Relaxed structures: PbTiO3/CaSn0.5Ge0.5O3 on CaTiO3(001)

Each layer is strained to the substrate's lattice, and an alloy is one ordered cell. In a superlattice, the layers' middles were held while the interfaces relaxed.

Bulk CaSn0.5Ge0.5O3, strained in its (001) plane, started from a⁻a⁻c⁺ tilts (CaSn0.5Ge0.5O3), relaxed in r2SCAN:
{"group": "P2_1/c", "cell": {"a": 5.401, "b": 5.401, "c": 9.394, "beta": 124.78}, "sites": [["Ca", "4e", 0.2609, 0.0434, 0.7514], ["Ge", "2d", 0.5, 0, 0.5], ["O", "4e", 0.1752, 0.0225, 0.26], ["O", "4e", 0.2601, 0.6966, 0.0443], ["O", "4e", 0.3516, 0.215, 0.0448], ["Sn", "2a", 0, 0, 0]]}

Bulk CaSn0.5Ge0.5O3, strained in its (001) plane, started from a⁻a⁻c⁻ tilts (CaSn0.5Ge0.5O3), relaxed in r2SCAN:
{"group": "P-1", "cell": {"a": 5.401, "b": 5.401, "c": 5.423, "alpha": 119.4, "beta": 119.73, "gamma": 90.0}, "sites": [["Ca", "2i", 0.2497, 0.735, 0.4872], ["Ge", "1e", 0.5, 0.5, 0], ["O", "2i", 0.2013, 0.6812, 0.9901], ["O", "2i", 0.2673, 0.1688, 0.9151], ["O", "2i", 0.3093, 0.3053, 0.5186], ["Sn", "1a", 0, 0, 0]]}

A superlattice of the two layers (11 Ca, 5 Ge, 72 O, 13 Pb, 6 Sn and 13 Ti atoms), relaxed in r2SCAN:
120
Lattice="5.401 0 0 0 5.401 0 -0.1174 -0.0039 47.5665" pbc="T T T"
Ti 2.655 2.657 0.032
Sn 0.004 5.35 0.005
O 3.756 1.105 0.268
O 4.279 3.724 0.269
O 2.288 2.79 1.921
Ca 2.732 5.172 1.941
O 0.425 0.099 2.04
Ca 5.36 2.454 1.957
O 3.849 1.059 3.536
O 4.342 3.852 3.53
Sn 2.689 2.699 3.906
Ge 5.379 5.396 3.876
O 1.025 1.534 4.226
O 1.516 4.336 4.226
O 4.905 5.273 5.719
Ca 2.618 0.233 5.812
Ca 0.025 2.937 5.786
O 3.139 2.574 5.887
O 1.124 1.638 7.374
O 1.616 4.24 7.37
Sn 5.358 0 7.716
Ge 2.658 2.701 7.716
O 3.7 1.161 8.061
O 4.191 3.763 8.058
O 2.189 2.822 9.567
Ca 2.699 5.167 9.634
O 0.404 0.122 9.722
Ca 5.296 2.466 9.656
O 3.803 1.062 11.232
O 4.295 3.861 11.228
Ge 5.337 0 11.574
Sn 2.636 2.7 11.574
O 0.978 1.54 11.919
O 1.469 4.339 11.916
O 4.869 5.279 13.425
Ca 2.574 0.234 13.514
Ca -0.023 2.935 13.492
O 3.083 2.579 13.58
O 1.079 1.638 15.08
O 1.573 4.241 15.095
Sn 5.31 0.005 15.428
Ge 2.615 2.695 15.427
O 3.648 1.155 15.77
O 4.146 3.761 15.779
O 2.157 2.799 17.275
Ca 2.641 5.154 17.343
O 0.334 0.132 17.428
Ca 5.25 2.489 17.396
O 3.756 1.054 18.966
O 4.22 3.877 19.006
Ge 5.296 0 19.282
Sn 2.57 2.67 19.28
O 1.391 4.316 19.506
O 0.868 1.582 19.601
O 5.049 5.308 21.239
Pb 2.563 0.075 21.305
O 2.905 2.72 21.3
Ca 5.305 2.894 21.328
O 1.035 1.541 23.053
O 1.36 4.179 23.145
Ti 5.273 0.083 23.2
Ti 2.624 2.766 23.272
O 3.756 1.171 23.373
O 4.119 3.872 23.351
O -0.006 0.001 25.282
Pb 2.586 0.06 25.308
O 2.488 2.666 25.269
Pb 5.306 2.776 25.276
Ti 5.302 0.046 27.276
O 1.424 1.155 27.343
O 4.095 1.487 27.27
Ti 2.579 2.74 27.318
O 1.067 3.857 27.332
O 3.79 4.183 27.26
Pb 2.596 0.027 29.335
O 2.607 2.689 29.326
Pb 5.282 2.734 29.331
O 5.268 5.382 29.335
O 1.06 1.522 31.35
O 1.406 4.222 31.35
Ti 5.284 -0.001 31.352
O 3.76 1.176 31.355
Ti 2.583 2.699 31.352
O 4.106 3.876 31.355
Pb 2.582 -0.002 33.379
O 5.288 -0.002 33.379
O 2.579 2.699 33.379
Pb 5.284 2.699 33.379
Ti 5.284 -0.002 35.406
O 1.406 1.175 35.408
O 4.106 1.521 35.403
Ti 2.583 2.698 35.406
O 1.06 3.876 35.408
O 3.76 4.222 35.403
Pb 2.584 -0.002 37.433
O 5.279 -0.002 37.433
O 2.587 2.698 37.433
Pb 5.283 2.698 37.433
O 1.047 1.538 39.431
O 1.41 4.244 39.428
Ti 5.286 5.38 39.422
O 3.765 1.19 39.463
Ti 2.577 2.679 39.47
O 4.102 3.895 39.459
O 2.534 2.728 41.441
O -0.078 0.018 41.462
Pb 5.289 2.655 41.452
Pb 2.569 5.355 41.45
O 4.077 1.518 43.409
O 3.779 4.215 43.413
Ti 5.263 5.361 43.436
O 1.339 1.258 43.518
Ti 2.59 2.662 43.522
O 1.113 3.957 43.529
Pb 2.574 5.359 45.446
O 5.12 0.021 45.483
Pb 5.265 2.649 45.451
O 2.719 2.693 45.497
O 0.958 1.654 47.411
O 1.586 4.307 47.402
